Relaxed structures from a DFT study of these cases:
- TiCl4 adsorbed on a full inhibitor layer of acetic acid (bound by AcOH → C2H3O2* + ½ H2; 7.6 per nm²) on bare Ru(0001)
- the reaction [C2H3O2]* + TiCl4 → Cl* + [C2H3O2]TiCl3* at a full inhibitor layer of acetic acid (bound by AcOH → C2H3O2* + ½ H2; 7.6 per nm²) on bare Ru(0001)
- the reaction TiCl4 → TiCl3* + Cl* at a full inhibitor layer of acetic acid (bound by AcOH → C2H3O2* + ½ H2; 7.6 per nm²) on bare Ru(0001)
- TiCl4 adsorbed on a full inhibitor layer of acetic acid (bound by AcOH → C2H3O2* + ½ H2; 7.6 per nm²), less one molecule per cell, on bare Ru(0001)
- the reaction [C2H3O2]* + TiCl4 → Cl* + [C2H3O2]TiCl3* at a full inhibitor layer of acetic acid (bound by AcOH → C2H3O2* + ½ H2; 7.6 per nm²), less one molecule per cell, on bare Ru(0001)
- the reaction TiCl4 → TiCl3* + Cl* at a full inhibitor layer of acetic acid (bound by AcOH → C2H3O2* + ½ H2; 7.6 per nm²), less one molecule per cell, on bare Ru(0001)

They can include metastable forms and reference structures, such as a clean host or a free molecule. Learned potentials proposed many of the starting structures, and made any amorphous part.

A slab (C24Cl4H36O24Ru100Ti), relaxed in r2SCAN+rVV10 with the first 50 atoms held:
189
Lattice="13.485 0 0 -6.7425 11.6784 0 0 0 30" pbc="T T F"
Ru 0 1.557 6
Ru 2.697 1.557 6
Ru 5.394 1.557 6
Ru 8.091 1.557 6
Ru 10.788 1.557 6
Ru -1.349 3.893 6
Ru 1.348 3.893 6
Ru 4.045 3.893 6
Ru 6.742 3.893 6
Ru 9.439 3.893 6
Ru -2.697 6.229 6
Ru 0 6.229 6
Ru 2.697 6.229 6
Ru 5.394 6.229 6
Ru 8.091 6.229 6
Ru -4.046 8.564 6
Ru -1.349 8.564 6
Ru 1.348 8.564 6
Ru 4.045 8.564 6
Ru 6.742 8.564 6
Ru -5.394 10.9 6
Ru -2.697 10.9 6
Ru 0 10.9 6
Ru 2.697 10.9 6
Ru 5.394 10.9 6
Ru 1.348 0.779 8.126
Ru 4.045 0.779 8.126
Ru 6.742 0.779 8.126
Ru 9.439 0.779 8.126
Ru 12.136 0.779 8.126
Ru 0 3.114 8.126
Ru 2.697 3.114 8.126
Ru 5.394 3.114 8.126
Ru 8.091 3.114 8.126
Ru 10.788 3.114 8.126
Ru -1.349 5.45 8.126
Ru 1.348 5.45 8.126
Ru 4.045 5.45 8.126
Ru 6.742 5.45 8.126
Ru 9.439 5.45 8.126
Ru -2.697 7.786 8.126
Ru 0 7.786 8.126
Ru 2.697 7.786 8.126
Ru 5.394 7.786 8.126
Ru 8.091 7.786 8.126
Ru -4.046 10.121 8.126
Ru -1.349 10.121 8.126
Ru 1.348 10.121 8.126
Ru 4.045 10.121 8.126
Ru 6.742 10.121 8.126
Ru 0.004 1.562 10.245
Ru 4.049 3.888 10.245
Ru 2.686 6.225 10.24
Ru 5.388 6.223 10.245
Ru 4.044 8.568 10.244
Ru 5.4 10.906 10.249
Ru 2.703 1.552 10.255
Ru 5.399 1.554 10.26
Ru 8.091 1.554 10.255
Ru 10.791 1.561 10.26
Ru -1.349 3.893 10.256
Ru 1.35 3.896 10.252
Ru 6.747 3.893 10.256
Ru 9.443 3.888 10.266
Ru -2.705 6.229 10.252
Ru -0.005 6.231 10.252
Ru 8.093 6.222 10.251
Ru -4.044 8.56 10.253
Ru -1.35 8.567 10.257
Ru 1.35 8.566 10.251
Ru 6.748 8.566 10.25
Ru -5.402 10.894 10.26
Ru -2.696 10.899 10.262
Ru -0.005 10.898 10.26
Ru 2.696 10.905 10.257
Ru 5.392 7.781 12.235
Ru 1.353 0.751 12.282
Ru 4.076 0.795 12.305
Ru 6.777 0.752 12.301
Ru 9.486 0.795 12.312
Ru 12.143 0.779 12.284
Ru 0.037 3.114 12.292
Ru 2.678 3.121 12.288
Ru 5.394 3.092 12.292
Ru 8.097 3.12 12.294
Ru 10.823 3.139 12.309
Ru -1.371 5.445 12.285
Ru 4.037 5.444 12.264
Ru 9.397 5.439 12.312
Ru 1.334 5.483 12.292
Ru 6.685 5.471 12.298
Ru -2.695 7.795 12.297
Ru 0.022 7.775 12.288
Ru 2.734 7.802 12.283
Ru 8.084 7.785 12.279
Ru -4.065 10.146 12.303
Ru -1.369 10.095 12.307
Ru 1.338 10.135 12.295
Ru 4.047 10.102 12.277
Ru 6.726 10.073 12.308
O 1.394 0.587 14.329
O 12.026 0.747 14.316
O 5.333 2.914 14.348
O 0.258 3.103 14.348
O 2.497 3.151 14.348
O 8.123 3.282 14.331
O -1.462 5.331 14.337
O 4.112 5.47 14.3
O 0.171 7.637 14.337
O 7.968 7.845 14.319
O -2.633 7.949 14.344
O 4.014 9.922 14.337
O 6.942 0.564 14.355
O 9.782 0.835 14.385
O 4.226 0.964 14.375
O 11.008 3.335 14.389
O 9.127 5.292 14.377
O 6.344 5.627 14.386
O 1.291 5.699 14.352
O 2.989 7.937 14.366
O 6.654 9.663 14.396
O -1.489 9.882 14.364
O 1.264 10.272 14.361
O -4.171 10.365 14.39
C 10.923 0.795 14.927
C 4.825 1.921 14.939
C 1.378 3.113 14.928
C -1.957 4.344 14.943
C 8.542 4.314 14.926
C 5.202 5.54 14.924
C 0.777 6.698 14.923
C 7.294 8.711 14.935
C -2.074 8.915 14.931
C 3.512 8.935 14.936
C -4.756 11.338 14.942
C 0.725 11.256 14.939
C 11.023 0.796 16.423
C 4.962 1.893 16.432
C 1.369 3.117 16.426
C 8.328 4.326 16.409
C -1.926 4.417 16.441
C 5.078 5.562 16.416
C 0.875 6.786 16.415
C 7.235 8.542 16.425
C -2.086 8.907 16.43
C 3.607 8.943 16.433
C 0.68 11.257 16.437
C -4.79 11.421 16.438
H 7.293 4.06 16.608
H 6.631 7.663 16.65
H 11.773 1.528 16.721
H 5.983 2.162 16.702
H 4.623 4.627 16.738
H 4.394 6.36 16.703
H 0.951 7.83 16.713
H 4.658 8.953 16.722
H -0.361 11.215 16.749
H 4.637 11.495 16.744
H 7.848 0.507 16.816
H 2.572 0.58 16.753
H 4.718 0.911 16.828
H 0.544 2.514 16.8
H 2.31 2.756 16.826
H 1.24 4.144 16.767
H -0.89 4.427 16.77
H 8.562 5.296 16.841
H -2.393 5.351 16.755
H 1.735 6.228 16.779
H -2.776 8.152 16.801
H 8.237 8.341 16.805
H -1.08 8.683 16.786
H -2.358 9.894 16.802
H 3.162 9.859 16.817
H 1.206 10.4 16.846
H -5.812 11.628 16.756
H 10.068 1.015 16.894
H 4.298 2.631 16.884
H 8.947 3.554 16.869
H 11.051 3.574 16.896
H 6.033 5.691 16.914
H -0.034 6.377 16.86
H 3.119 8.082 16.877
H 6.807 9.41 16.919
H -4.427 10.51 16.902
Cl 2.799 5.014 19.295
Cl 6.196 3.858 19.506
Cl 5.486 7.397 19.541
Ti 4.781 5.407 20.195
Cl 4.623 5.353 22.376

A slab (C24Cl4H36O24Ru100Ti), relaxed in r2SCAN+rVV10 with the first 50 atoms held:
189
Lattice="13.485 0 0 -6.7425 11.6784 0 0 0 30" pbc="T T F"
Ru 0 1.557 6
Ru 2.697 1.557 6
Ru 5.394 1.557 6
Ru 8.091 1.557 6
Ru 10.788 1.557 6
Ru -1.349 3.893 6
Ru 1.348 3.893 6
Ru 4.045 3.893 6
Ru 6.742 3.893 6
Ru 9.439 3.893 6
Ru -2.697 6.229 6
Ru 0 6.229 6
Ru 2.697 6.229 6
Ru 5.394 6.229 6
Ru 8.091 6.229 6
Ru -4.046 8.564 6
Ru -1.349 8.564 6
Ru 1.348 8.564 6
Ru 4.045 8.564 6
Ru 6.742 8.564 6
Ru -5.394 10.9 6
Ru -2.697 10.9 6
Ru 0 10.9 6
Ru 2.697 10.9 6
Ru 5.394 10.9 6
Ru 1.348 0.779 8.126
Ru 4.045 0.779 8.126
Ru 6.742 0.779 8.126
Ru 9.439 0.779 8.126
Ru 12.136 0.779 8.126
Ru 0 3.114 8.126
Ru 2.697 3.114 8.126
Ru 5.394 3.114 8.126
Ru 8.091 3.114 8.126
Ru 10.788 3.114 8.126
Ru -1.349 5.45 8.126
Ru 1.348 5.45 8.126
Ru 4.045 5.45 8.126
Ru 6.742 5.45 8.126
Ru 9.439 5.45 8.126
Ru -2.697 7.786 8.126
Ru 0 7.786 8.126
Ru 2.697 7.786 8.126
Ru 5.394 7.786 8.126
Ru 8.091 7.786 8.126
Ru -4.046 10.121 8.126
Ru -1.349 10.121 8.126
Ru 1.348 10.121 8.126
Ru 4.045 10.121 8.126
Ru 6.742 10.121 8.126
Ru 0.003 1.562 10.246
Ru 4.05 3.888 10.246
Ru -2.704 6.229 10.25
Ru 2.687 6.224 10.24
Ru 5.388 6.223 10.245
Ru 1.349 8.566 10.249
Ru 4.044 8.57 10.242
Ru 6.748 8.566 10.25
Ru 5.399 10.908 10.248
Ru 2.702 1.552 10.254
Ru 5.4 1.554 10.258
Ru 8.089 1.555 10.255
Ru 10.792 1.561 10.259
Ru -1.349 3.893 10.255
Ru 1.351 3.896 10.251
Ru 6.748 3.893 10.257
Ru 9.442 3.887 10.265
Ru -0.004 6.231 10.251
Ru 8.093 6.222 10.251
Ru -4.044 8.558 10.253
Ru -1.35 8.567 10.256
Ru -5.402 10.895 10.257
Ru -2.696 10.898 10.259
Ru -0.005 10.899 10.259
Ru 2.696 10.904 10.255
Ru 5.392 7.781 12.232
Ru 1.353 0.75 12.285
Ru 4.075 0.793 12.299
Ru 6.777 0.751 12.303
Ru 9.486 0.795 12.305
Ru 12.143 0.779 12.287
Ru 0.038 3.113 12.29
Ru 2.679 3.119 12.288
Ru 5.394 3.09 12.292
Ru 8.097 3.123 12.298
Ru 10.823 3.142 12.309
Ru -1.371 5.447 12.282
Ru 4.037 5.444 12.267
Ru 9.397 5.441 12.307
Ru 1.335 5.482 12.291
Ru 6.684 5.47 12.297
Ru -2.694 7.796 12.295
Ru 0.023 7.774 12.288
Ru 2.734 7.802 12.277
Ru 8.081 7.787 12.283
Ru -4.065 10.145 12.296
Ru -1.368 10.094 12.308
Ru 1.338 10.136 12.291
Ru 4.045 10.103 12.28
Ru 6.726 10.077 12.302
O 1.401 0.576 14.338
O 12.018 0.754 14.327
O 5.337 2.896 14.349
O 0.26 3.097 14.343
O 2.499 3.143 14.349
O 8.129 3.301 14.34
O -1.453 5.336 14.332
O 4.118 5.463 14.308
O 0.182 7.639 14.341
O 2.998 7.926 14.35
O 7.94 7.856 14.333
O -2.633 7.952 14.34
O 4.014 9.916 14.347
O 6.952 0.567 14.362
O 9.774 0.848 14.368
O 4.226 0.95 14.364
O 11.013 3.344 14.391
O 9.138 5.309 14.366
O 6.352 5.604 14.385
O 1.298 5.697 14.351
O 6.649 9.691 14.377
O -1.487 9.884 14.367
O 1.274 10.275 14.353
O -4.166 10.353 14.375
C 10.91 0.826 14.924
C 4.833 1.898 14.934
C 1.378 3.102 14.927
C -1.939 4.347 14.942
C 8.555 4.336 14.926
C 5.213 5.498 14.928
C 0.796 6.702 14.923
C 7.254 8.725 14.93
C -2.086 8.923 14.93
C 3.528 8.914 14.933
C -4.743 11.324 14.94
C 0.767 11.273 14.939
C 10.961 0.876 16.422
C 4.977 1.838 16.426
C 1.367 3.095 16.424
C -1.881 4.415 16.439
C 8.366 4.37 16.412
C 5.12 5.411 16.419
C 0.924 6.801 16.414
C 7.1 8.553 16.414
C -2.131 8.912 16.428
C 3.609 8.877 16.431
C 0.848 11.283 16.435
C -4.739 11.387 16.438
H 7.349 4.066 16.644
H 6.297 7.837 16.59
H 2.719 0.469 16.748
H 11.887 1.35 16.739
H 5.935 2.265 16.716
H 5.075 4.357 16.69
H -0.84 4.496 16.742
H 0.99 7.847 16.706
H 1.893 11.207 16.729
H 1.019 0.011 16.791
H 4.906 0.809 16.771
H 10.097 1.407 16.818
H 0.477 2.593 16.797
H 2.256 2.618 16.82
H 1.367 4.128 16.775
H -2.4 5.316 16.769
H 8.565 5.361 16.814
H 4.195 5.868 16.762
H 1.803 6.262 16.761
H 3.664 7.855 16.795
H 8.009 8.135 16.842
H -3.025 8.392 16.768
H -1.26 8.368 16.796
H 2.707 9.327 16.845
H 4.47 9.442 16.778
H -2.1 9.927 16.821
H 0.319 10.413 16.829
H 4.211 11.535 16.81
H 7.173 0.513 16.852
H 4.193 2.426 16.906
H 11.167 3.538 16.903
H 9.03 3.643 16.88
H 5.981 5.848 16.915
H 0.039 6.373 16.886
H 6.833 9.487 16.9
H -4.449 10.436 16.874
Cl 2.819 4.839 19.322
Cl 6.259 3.821 19.531
Cl 5.405 7.327 19.545
Ti 4.784 5.316 20.213
Cl 4.633 5.268 22.395

A slab (C24Cl4H36O24Ru100Ti, net moment 0.4 μB), relaxed in r2SCAN+rVV10 with the first 50 atoms held:
189
Lattice="13.485 0 0 -6.7425 11.6784 0 0 0 30" pbc="T T F"
Ru 0 1.557 6
Ru 2.697 1.557 6
Ru 5.394 1.557 6
Ru 8.091 1.557 6
Ru 10.788 1.557 6
Ru -1.349 3.893 6
Ru 1.348 3.893 6
Ru 4.045 3.893 6
Ru 6.742 3.893 6
Ru 9.439 3.893 6
Ru -2.697 6.229 6
Ru 0 6.229 6
Ru 2.697 6.229 6
Ru 5.394 6.229 6
Ru 8.091 6.229 6
Ru -4.046 8.564 6
Ru -1.349 8.564 6
Ru 1.348 8.564 6
Ru 4.045 8.564 6
Ru 6.742 8.564 6
Ru -5.394 10.9 6
Ru -2.697 10.9 6
Ru 0 10.9 6
Ru 2.697 10.9 6
Ru 5.394 10.9 6
Ru 1.348 0.779 8.126
Ru 4.045 0.779 8.126
Ru 6.742 0.779 8.126
Ru 9.439 0.779 8.126
Ru 12.136 0.779 8.126
Ru 0 3.114 8.126
Ru 2.697 3.114 8.126
Ru 5.394 3.114 8.126
Ru 8.091 3.114 8.126
Ru 10.788 3.114 8.126
Ru -1.349 5.45 8.126
Ru 1.348 5.45 8.126
Ru 4.045 5.45 8.126
Ru 6.742 5.45 8.126
Ru 9.439 5.45 8.126
Ru -2.697 7.786 8.126
Ru 0 7.786 8.126
Ru 2.697 7.786 8.126
Ru 5.394 7.786 8.126
Ru 8.091 7.786 8.126
Ru -4.046 10.121 8.126
Ru -1.349 10.121 8.126
Ru 1.348 10.121 8.126
Ru 4.045 10.121 8.126
Ru 6.742 10.121 8.126
Ru 0.004 1.562 10.245
Ru 4.049 3.888 10.245
Ru 2.686 6.225 10.24
Ru 5.388 6.223 10.245
Ru 4.044 8.569 10.244
Ru 5.4 10.907 10.249
Ru 2.703 1.552 10.255
Ru 5.399 1.554 10.26
Ru 8.091 1.554 10.255
Ru 10.791 1.561 10.26
Ru -1.348 3.893 10.256
Ru 1.35 3.896 10.252
Ru 6.747 3.893 10.256
Ru 9.443 3.888 10.266
Ru -2.705 6.229 10.252
Ru -0.005 6.231 10.252
Ru 8.093 6.222 10.251
Ru -4.043 8.56 10.253
Ru -1.35 8.567 10.257
Ru 1.35 8.566 10.252
Ru 6.748 8.566 10.251
Ru -5.402 10.895 10.26
Ru -2.696 10.899 10.262
Ru -0.005 10.899 10.26
Ru 2.696 10.905 10.257
Ru 5.392 7.781 12.235
Ru 1.353 0.751 12.283
Ru 4.076 0.796 12.306
Ru 6.777 0.752 12.302
Ru 9.486 0.795 12.313
Ru 12.143 0.778 12.284
Ru 0.037 3.114 12.293
Ru 2.678 3.121 12.289
Ru 5.394 3.092 12.292
Ru 8.097 3.12 12.295
Ru 10.823 3.139 12.31
Ru -1.372 5.445 12.285
Ru 4.037 5.443 12.264
Ru 9.396 5.438 12.313
Ru 1.334 5.483 12.293
Ru 6.684 5.471 12.298
Ru -2.694 7.796 12.297
Ru 0.022 7.774 12.288
Ru 2.734 7.802 12.284
Ru 8.085 7.785 12.279
Ru -4.065 10.147 12.303
Ru -1.37 10.094 12.308
Ru 1.337 10.135 12.295
Ru 4.046 10.102 12.278
Ru 6.726 10.073 12.309
O 1.394 0.587 14.329
O 12.028 0.746 14.316
O 5.334 2.915 14.346
O 0.259 3.103 14.347
O 2.498 3.151 14.347
O 8.121 3.283 14.33
O -1.461 5.333 14.336
O 4.112 5.47 14.298
O 0.173 7.639 14.337
O 7.971 7.845 14.319
O -2.632 7.95 14.343
O 4.015 9.922 14.335
O 6.944 0.565 14.354
O 9.783 0.837 14.384
O 4.228 0.965 14.375
O 11.009 3.337 14.389
O 9.125 5.293 14.376
O 6.345 5.627 14.384
O 1.292 5.7 14.351
O 2.991 7.938 14.365
O 6.655 9.662 14.395
O -1.489 9.883 14.364
O 1.266 10.273 14.361
O -4.17 10.366 14.389
C 10.924 0.796 14.926
C 4.827 1.923 14.939
C 1.379 3.113 14.928
C -1.956 4.345 14.943
C 8.541 4.315 14.926
C 5.203 5.542 14.922
C 0.78 6.7 14.922
C 7.296 8.71 14.934
C -2.073 8.916 14.93
C 3.514 8.935 14.935
C -4.754 11.339 14.942
C 0.727 11.257 14.939
C 11.023 0.797 16.422
C 4.965 1.896 16.432
C 1.371 3.117 16.425
C 8.33 4.328 16.409
C -1.924 4.418 16.44
C 5.08 5.565 16.413
C 0.878 6.788 16.415
C 7.237 8.542 16.425
C -2.085 8.908 16.429
C 3.61 8.944 16.432
C 0.683 11.258 16.436
C -4.786 11.421 16.438
H 7.294 4.064 16.61
H 11.771 1.53 16.72
H 5.985 2.164 16.7
H 4.619 4.633 16.737
H 4.399 6.366 16.701
H 6.626 7.668 16.65
H 0.954 7.831 16.712
H 4.661 8.953 16.721
H -0.358 11.213 16.749
H 4.639 11.497 16.744
H 7.847 0.511 16.814
H 2.579 0.579 16.752
H 4.72 0.914 16.828
H 0.545 2.517 16.8
H 2.312 2.755 16.825
H 1.245 4.145 16.767
H -0.888 4.427 16.769
H 8.564 5.299 16.84
H -2.389 5.353 16.755
H 1.738 6.23 16.779
H -2.778 8.156 16.801
H 8.237 8.333 16.803
H -1.08 8.679 16.785
H -2.353 9.895 16.802
H 3.166 9.86 16.817
H 1.212 10.404 16.846
H -5.807 11.632 16.758
H 10.067 1.015 16.893
H 4.304 2.635 16.884
H 8.947 3.557 16.869
H 11.052 3.576 16.896
H 6.034 5.69 16.912
H -0.03 6.378 16.861
H 3.123 8.084 16.878
H 6.815 9.412 16.919
H -4.425 10.51 16.901
Cl 2.802 4.985 19.254
Cl 6.178 3.848 19.464
Cl 5.474 7.42 19.524
Ti 4.778 5.414 20.175
Cl 4.636 5.417 22.364

A slab (C24Cl4H36O24Ru100Ti), relaxed in r2SCAN+rVV10 with the first 50 atoms held:
189
Lattice="13.485 0 0 -6.7425 11.6784 0 0 0 30" pbc="T T F"
Ru 0 1.557 6
Ru 2.697 1.557 6
Ru 5.394 1.557 6
Ru 8.091 1.557 6
Ru 10.788 1.557 6
Ru -1.349 3.893 6
Ru 1.348 3.893 6
Ru 4.045 3.893 6
Ru 6.742 3.893 6
Ru 9.439 3.893 6
Ru -2.697 6.229 6
Ru 0 6.229 6
Ru 2.697 6.229 6
Ru 5.394 6.229 6
Ru 8.091 6.229 6
Ru -4.046 8.564 6
Ru -1.349 8.564 6
Ru 1.348 8.564 6
Ru 4.045 8.564 6
Ru 6.742 8.564 6
Ru -5.394 10.9 6
Ru -2.697 10.9 6
Ru 0 10.9 6
Ru 2.697 10.9 6
Ru 5.394 10.9 6
Ru 1.348 0.779 8.126
Ru 4.045 0.779 8.126
Ru 6.742 0.779 8.126
Ru 9.439 0.779 8.126
Ru 12.136 0.779 8.126
Ru 0 3.114 8.126
Ru 2.697 3.114 8.126
Ru 5.394 3.114 8.126
Ru 8.091 3.114 8.126
Ru 10.788 3.114 8.126
Ru -1.349 5.45 8.126
Ru 1.348 5.45 8.126
Ru 4.045 5.45 8.126
Ru 6.742 5.45 8.126
Ru 9.439 5.45 8.126
Ru -2.697 7.786 8.126
Ru 0 7.786 8.126
Ru 2.697 7.786 8.126
Ru 5.394 7.786 8.126
Ru 8.091 7.786 8.126
Ru -4.046 10.121 8.126
Ru -1.349 10.121 8.126
Ru 1.348 10.121 8.126
Ru 4.045 10.121 8.126
Ru 6.742 10.121 8.126
Ru -0.001 1.561 10.246
Ru 2.711 1.558 10.249
Ru 1.351 3.89 10.25
Ru 4.057 3.891 10.246
Ru -2.699 6.224 10.238
Ru -0.005 6.226 10.248
Ru 2.691 6.22 10.236
Ru 8.086 6.227 10.248
Ru -4.045 8.557 10.24
Ru 1.346 8.563 10.242
Ru -5.395 10.896 10.243
Ru 5.384 10.905 10.237
Ru 5.41 1.553 10.263
Ru 8.096 1.556 10.287
Ru 10.782 1.562 10.27
Ru -1.35 3.884 10.259
Ru 6.754 3.889 10.265
Ru 9.441 3.881 10.268
Ru 5.388 6.237 10.253
Ru -1.347 8.566 10.25
Ru 4.048 8.568 10.251
Ru 6.745 8.567 10.253
Ru -2.699 10.898 10.256
Ru -0.011 10.902 10.258
Ru 2.695 10.912 10.262
Ru 6.774 0.742 12.324
Ru 1.404 0.766 12.271
Ru 4.087 0.791 12.295
Ru 12.16 0.753 12.285
Ru 0.041 3.099 12.295
Ru 2.692 3.135 12.286
Ru 5.404 3.083 12.293
Ru 8.107 3.142 12.332
Ru 10.825 3.119 12.32
Ru -1.37 5.429 12.279
Ru 1.332 5.47 12.286
Ru 4.042 5.451 12.267
Ru 6.681 5.458 12.301
Ru 9.413 5.454 12.28
Ru -2.698 7.78 12.27
Ru 0.013 7.759 12.285
Ru 2.715 7.782 12.269
Ru 5.427 7.818 12.296
Ru 8.08 7.792 12.281
Ru -4.081 10.126 12.283
Ru -1.389 10.084 12.307
Ru 1.317 10.12 12.269
Ru 4.002 10.097 12.294
Ru 6.697 10.173 12.275
Ru 9.469 0.796 12.356
O 1.727 0.679 14.326
O 2.524 3.194 14.345
O -1.455 5.274 14.325
O 4.11 5.448 14.298
O 9.216 5.425 14.319
O 1.255 5.658 14.342
O 0.115 7.587 14.343
O 2.859 7.841 14.325
O -2.679 7.873 14.297
O 7.935 7.883 14.331
O 3.739 9.885 14.338
O 1.146 10.144 14.306
Cl 5.987 11.322 14.33
O 6.908 0.468 14.42
O 4.287 0.916 14.366
O 5.366 2.876 14.352
O 0.287 3.035 14.352
O 11.022 3.27 14.397
O 8.156 3.454 14.398
O 6.343 5.44 14.386
O 5.699 8.02 14.378
O -1.584 9.829 14.382
O -4.256 10.263 14.353
O 9.785 0.797 14.575
C 4.858 1.88 14.937
C 1.411 3.077 14.926
C -1.923 4.278 14.936
C 8.568 4.525 14.924
C 5.198 5.405 14.923
C 0.735 6.651 14.918
C 6.841 8.06 14.924
C 3.35 8.844 14.914
C -2.18 8.851 14.915
C 0.58 11.073 14.938
C -4.633 11.322 14.927
C 9.821 0.974 15.773
H 7.959 1.982 15.969
C 4.958 1.861 16.434
C 1.418 3.012 16.424
C -1.82 4.321 16.428
C 8.311 4.813 16.378
C 5.085 5.317 16.417
H 7.974 5.845 16.447
C 0.843 6.719 16.413
C 6.911 8.432 16.372
C -2.311 8.792 16.409
C 3.484 8.784 16.405
H 6.807 9.517 16.419
C 0.448 10.831 16.411
C -4.681 11.342 16.422
O 10.812 0.474 16.541
H 0.013 9.845 16.541
C 8.822 1.738 16.574
H 1.111 0.084 16.745
H 5.959 2.166 16.735
H -0.771 4.243 16.703
H 5.489 4.366 16.749
H 4.038 5.382 16.704
H 1.775 6.263 16.739
H 0.802 7.753 16.745
H 3.718 7.768 16.716
H -3.269 8.336 16.654
H 4.268 9.467 16.723
H 2.854 0.308 16.797
H 4.744 0.871 16.824
H 0.509 2.539 16.792
H 2.282 2.455 16.771
H 1.486 4.026 16.822
H 7.565 4.145 16.794
H -2.192 5.279 16.791
H -1.524 8.146 16.805
H 7.872 8.156 16.799
H -4.555 10.347 16.836
H 4.251 2.576 16.855
H 9.309 2.653 16.904
H 11.137 3.498 16.895
H 5.661 6.101 16.904
H 0.009 6.179 16.862
H 6.092 8.015 16.95
H 2.549 9.075 16.881
H -2.226 9.778 16.859
H 1.433 10.811 16.873
H -0.16 11.579 16.907
H 9.229 4.733 16.958
H 8.553 1.184 17.474
Ti 11.135 0.288 18.344
Cl 6.212 10.792 18.791
Cl 11.367 2.274 19.292
Cl 2.687 10.948 19.331
